Relaxed surfaces of CaFe3P3O13 (P21/m)

Miller indices refer to the conventional cell with roughly a = 7.5 Å, b = 6.3 Å, c = 10.2 Å, beta = 100.0°. A slab's termination, or an adsorbate's site, needn't be the most stable one. Unless it was free, the lattice is the bulk crystal's, which may come from another functional.

A (100) slab (4 Ca, 12 Fe, 52 O and 12 P atoms, net moment 20 μB), relaxed in r2SCAN+U:
80
Lattice="6.3428 0 0 0 10.1661 0 0 0 30.0237" pbc="T T F"
O 1.586 9.208 7.521
O 0.309 1.868 8.459
O 2.862 1.868 8.459
O 1.586 7.036 8.818
P 1.586 8.588 8.847
Fe 4.757 1.94 8.891
O 4.757 3.786 9.078
P 1.586 2.228 9.221
O 1.586 3.689 9.684
Ca 4.757 7.726 9.676
O 0.318 8.982 9.723
O 2.853 8.982 9.723
Fe 1.586 5.587 10.048
O 3.565 5.759 10.041
O 5.949 5.759 10.041
P 4.757 4.795 10.213
O 4.757 0.839 10.358
O 1.586 1.337 10.552
Fe 0.066 0.09 11.201
Fe 3.106 0.09 11.201
O 4.757 4.08 11.552
O 4.757 8.88 11.818
O 1.586 6.194 11.893
O 1.586 9.468 12.191
O 3.479 1.211 12.849
O 6.035 1.211 12.849
O 4.757 6.644 12.904
P 4.757 8.131 13.194
P 1.586 5.536 13.269
Fe 4.757 4.786 13.371
O 0.392 4.582 13.466
O 2.78 4.582 13.466
P 4.757 1.486 13.647
Ca 1.586 2.458 13.857
Fe 1.586 8.697 13.891
O 3.557 8.572 14.029
O 5.958 8.572 14.029
O 4.757 2.971 14.06
O 1.586 6.648 14.331
O 1.586 0.436 14.97
O 4.757 0.875 15.054
O 4.757 4.829 15.693
O 0.385 2.905 15.995
O 2.786 2.905 15.995
O 1.586 8.506 15.964
Fe 4.757 2.781 16.133
Ca 4.757 9.02 16.167
P 1.586 9.991 16.377
O 3.563 6.895 16.557
O 5.951 6.895 16.557
Fe 1.586 6.692 16.652
P 1.586 3.346 16.83
P 4.757 5.941 16.755
O 1.586 4.833 17.12
O 0.308 0.1 17.175
O 2.863 0.1 17.175
O 4.757 2.009 17.833
O 4.757 5.284 18.131
O 1.586 2.598 18.205
O 1.586 7.397 18.472
Fe 3.237 1.221 18.823
Fe 6.277 1.221 18.823
O 4.757 10.14 19.472
O 1.586 0.472 19.665
P 1.586 6.682 19.81
O 0.393 5.718 19.982
O 2.778 5.718 19.982
Fe 4.757 5.89 19.976
O 3.489 2.496 20.3
O 6.025 2.496 20.3
Ca 1.586 3.752 20.348
O 4.757 7.788 20.34
P 4.757 9.25 20.803
O 1.586 7.691 20.945
Fe 1.586 9.538 21.133
P 4.757 2.889 21.177
O 4.757 4.442 21.206
O 3.48 9.609 21.565
O 6.034 9.609 21.565
O 4.757 2.269 22.503

A (001) slab (4 Ca, 12 Fe, 52 O and 12 P atoms, net moment 20 μB), relaxed in r2SCAN+U with the first 45 atoms held:
80
Lattice="6.3428 0 0 0 7.5626 0 0 0 34.8686" pbc="T T F"
O 1.586 7.141 12.247
P 4.757 2.6 12.454
O 3.482 1.762 12.634
O 6.032 1.762 12.634
O 4.757 6.791 12.649
O 4.757 3.89 13.273
Fe 0 0 13.58
Fe 3.171 0 13.58
O 1.586 3.673 13.886
O 1.586 0.771 14.511
O 0.311 5.801 14.525
O 2.861 5.801 14.525
P 1.586 4.962 14.705
O 4.757 0.422 14.912
Ca 4.757 4.641 15.539
Fe 1.586 2.295 15.598
O 3.562 2.496 15.712
O 5.952 2.496 15.712
P 4.757 1.577 15.969
O 1.586 4.379 16.145
O 4.757 0.944 17.347
O 1.586 1.954 17.522
O 3.555 4.959 17.72
O 5.959 4.959 17.72
O 1.586 7.037 17.67
Fe 1.586 5.177 17.945
P 1.586 0.778 18.48
P 4.757 5.022 18.691
Fe 4.757 0.623 19.227
O 0.384 0.841 19.452
O 2.787 0.841 19.452
O 4.757 6.326 19.501
O 4.757 3.846 19.649
O 1.586 4.856 19.825
O 4.757 1.421 21.027
P 1.586 4.223 21.202
O 0.391 3.304 21.459
O 2.781 3.304 21.459
Ca 1.586 1.159 21.632
Fe 4.757 3.505 21.573
O 1.586 5.378 22.259
P 4.757 0.838 22.466
O 3.482 -0.001 22.646
O 6.032 -0.001 22.646
O 4.757 5.029 22.661
O 1.586 3.749 7.362
O 1.586 1.195 7.64
O 3.471 6.528 7.633
O 6.043 6.528 7.633
Fe 1.586 6.913 7.951
P 1.586 2.608 8.292
P 4.757 6.672 8.465
O 4.757 0.523 9.128
Fe 4.757 2.339 9.284
O 0.348 2.638 9.294
O 2.823 2.638 9.294
O 4.757 5.65 9.608
O 1.586 6.674 9.831
O 4.757 3.17 11.009
P 1.586 5.997 11.181
O 0.391 5.068 11.425
O 2.78 5.068 11.425
Fe 4.757 5.306 11.502
Ca 1.586 2.937 11.557
O 4.757 2.121 23.298
Fe 3.189 5.807 23.62
Fe 6.325 5.807 23.62
O 1.586 1.972 23.914
O 1.586 6.613 24.517
O 0.303 4.061 24.62
O 2.868 4.061 24.62
P 1.586 3.233 24.843
O 4.757 6.319 24.838
Fe 1.586 0.655 25.458
Ca 4.757 2.762 25.462
O 3.54 0.687 25.913
O 5.974 0.687 25.913
P 4.757 7.265 26.128
O 1.586 2.591 26.228
O 4.757 6.47 27.356

A (101) slab (4 Ca, 12 Fe, 52 O and 12 P atoms, net moment 20 μB), relaxed in r2SCAN+U:
80
Lattice="6.3428 0 0 0 13.6822 0 0 0 26.0881" pbc="T T F"
O 6.187 2.683 7.784
O 3.699 2.012 7.886
O 4.282 4.393 7.982
Fe 3.337 0.234 8.329
P 4.846 3.019 8.371
Ca 1.82 3.584 8.434
O 6.026 9.055 8.437
O 3.425 9.082 8.49
O 4.789 12.753 8.748
O 1.704 13.425 8.756
O 4.704 7.005 9.049
Fe 1.545 9.056 9.026
P 4.734 8.519 9.13
O 0.34 5.231 9.697
O 4.815 3.064 9.925
O 2.71 5.25 9.851
Fe 4.689 5.279 9.9
O 1.507 7.485 10.028
O 1.546 10.501 10.19
O 1.601 2.34 10.303
P 1.486 6.002 10.346
P 4.83 13.011 10.265
O 3.605 0.288 10.505
Fe 1.548 0.057 10.57
O 4.788 8.909 10.624
O 5.977 0.237 10.703
O 4.753 11.764 11.086
P 1.609 10.75 11.71
P 1.582 2.612 11.805
O 4.723 5.369 11.824
O 1.461 5.898 11.903
O 1.646 12.274 11.88
Ca 4.741 1.883 12.005
Fe 4.783 10.124 12.032
O 1.631 1.168 12.349
O 0.294 3.279 12.302
O 2.844 3.334 12.283
O 0.41 10.105 12.424
O 2.814 10.058 12.361
Fe 6.27 5.134 13.046
Fe 3.099 5.175 13.042
O 3.582 0.203 13.664
O 5.985 0.25 13.727
O 4.803 9.141 13.739
O 3.466 7.029 13.786
O 6.016 6.974 13.805
Fe 1.612 0.185 14.056
Ca 1.57 8.426 14.083
O 4.632 4.41 14.185
O 4.817 11.717 14.208
O 1.551 4.94 14.264
P 4.754 7.697 14.283
P 4.78 13.241 14.379
O 1.582 12.227 15.002
O 2.806 10.072 15.385
O 1.616 1.399 15.464
Fe 4.719 10.251 15.518
O 0.434 10.02 15.583
P 4.658 4.307 15.742
O 4.772 7.968 15.785
P 1.659 10.98 15.823
O 4.717 13.49 15.899
O 4.678 2.823 16.06
Fe 1.517 5.029 16.188
O 5.882 5.059 16.237
O 1.643 7.244 16.164
O 3.512 5.078 16.392
P 1.562 1.79 16.959
O 1.533 3.303 17.04
Fe 4.716 1.253 17.062
O 4.875 10.565 17.332
O 1.618 11.238 17.34
O 0.253 1.227 17.598
O 2.855 1.254 17.651
Ca 4.991 6.725 17.654
P 1.675 7.29 17.717
Fe 0.166 10.074 17.759
O 1.111 5.916 18.106
O 0.528 8.296 18.202
O 3.016 7.625 18.304

A (102) slab (6 Ca, 18 Fe, 78 O and 18 P atoms, net moment 30 μB), relaxed in r2SCAN+U with the first 46 atoms held:
120
Lattice="6.3428 0 0 0 19.6326 0 0 0 27.7243" pbc="T T F"
O 0.384 17.479 11.629
O 2.787 17.479 11.629
O 4.757 10.124 11.726
O 1.586 9.625 12.142
O 3.555 2.271 12.239
O 5.959 2.271 12.239
Fe 1.586 2.344 12.543
O 1.586 13.444 12.501
O 4.757 12.939 12.668
P 4.757 6.76 12.865
Fe 1.586 7.566 12.912
P 4.757 1.83 13.106
O 3.562 7.682 13.113
O 5.952 7.682 13.113
O 4.757 0.33 13.331
O 1.586 4.084 13.256
O 4.757 17.174 13.279
P 1.586 10.317 13.504
O 4.757 5.513 13.727
Ca 1.586 16.64 13.666
O 0.311 11.129 13.777
O 2.861 11.129 13.777
Fe 0 13.127 13.862
Fe 3.171 13.127 13.862
O 3.482 15.125 13.947
O 6.032 15.125 13.947
O 1.586 1.109 13.997
Ca 4.757 9.615 14.058
P 4.757 15.938 14.22
O 1.586 6.292 14.393
O 1.586 9.08 14.445
O 4.757 2.538 14.469
P 1.586 4.792 14.618
O 0.391 18.573 14.611
O 2.781 18.573 14.611
Fe 4.757 18.688 14.812
P 1.586 19.495 14.859
O 1.586 13.316 15.056
Fe 4.757 4.278 15.181
O 4.757 12.811 15.223
O 0.384 4.351 15.485
O 2.787 4.351 15.485
O 4.757 16.63 15.582
O 1.586 16.13 15.999
O 3.555 8.776 16.096
O 5.959 8.776 16.096
O 4.757 18.973 7.807
O 3.443 15.275 8.177
O 6.071 15.275 8.177
O 1.586 3.047 8.27
Fe 1.586 15.508 8.73
O 4.757 6.522 8.9
P 4.757 0.227 8.97
O 3.542 1.26 9.05
O 5.972 1.26 9.05
P 4.757 15.09 8.998
Fe 1.586 1.208 9.222
O 4.757 10.767 9.384
O 1.586 17.253 9.395
P 1.586 3.864 9.544
O 4.757 13.688 9.597
O 0.303 4.675 9.766
O 2.869 4.675 9.766
O 3.476 8.69 10.041
O 6.038 8.69 10.041
Ca 1.586 10.145 10.021
Fe 3.309 6.657 10.052
Fe 6.205 6.657 10.052
Ca 4.757 3.01 10.181
O 1.586 14.329 10.199
O 4.757 16.103 10.15
P 4.757 9.549 10.301
O 4.757 19.177 10.367
O 1.586 19.448 10.549
O 1.586 2.684 10.608
O 0.401 12.118 10.7
O 2.77 12.118 10.7
P 1.586 17.931 10.775
Fe 4.757 12.269 10.858
P 1.586 13.043 10.997
O 1.586 6.901 11.052
Fe 4.757 17.564 11.284
O 4.757 6.253 11.397
O 1.586 0.369 16.327
Fe 1.586 8.691 16.441
P 4.757 13.212 16.727
O 4.757 19.354 16.673
P 4.757 8.324 16.949
Fe 1.586 13.985 16.866
O 3.573 14.137 17.024
O 5.941 14.137 17.024
O 4.757 3.939 17.116
O 4.757 6.807 17.176
O 1.586 7.078 17.357
P 1.586 16.706 17.423
Ca 1.586 3.612 17.543
O 4.757 11.925 17.525
O 1.586 10.152 17.574
Ca 4.757 16.109 17.704
O 0.305 17.565 17.683
O 2.867 17.565 17.683
Fe 0.138 19.598 17.672
Fe 3.033 19.598 17.672
O 3.474 1.947 17.958
O 6.04 1.947 17.958
O 1.586 12.566 18.128
P 4.757 2.758 18.18
O 4.757 9.002 18.329
O 1.586 15.488 18.341
Fe 4.757 5.414 18.503
O 0.37 5.362 18.675
O 2.801 5.362 18.675
P 1.586 11.165 18.727
O 1.586 0.1 18.824
P 1.586 6.395 18.755
Fe 4.757 10.747 18.994
O 4.757 3.575 19.454
O 0.272 10.98 19.547
O 2.9 10.98 19.547
O 1.586 7.281 19.918
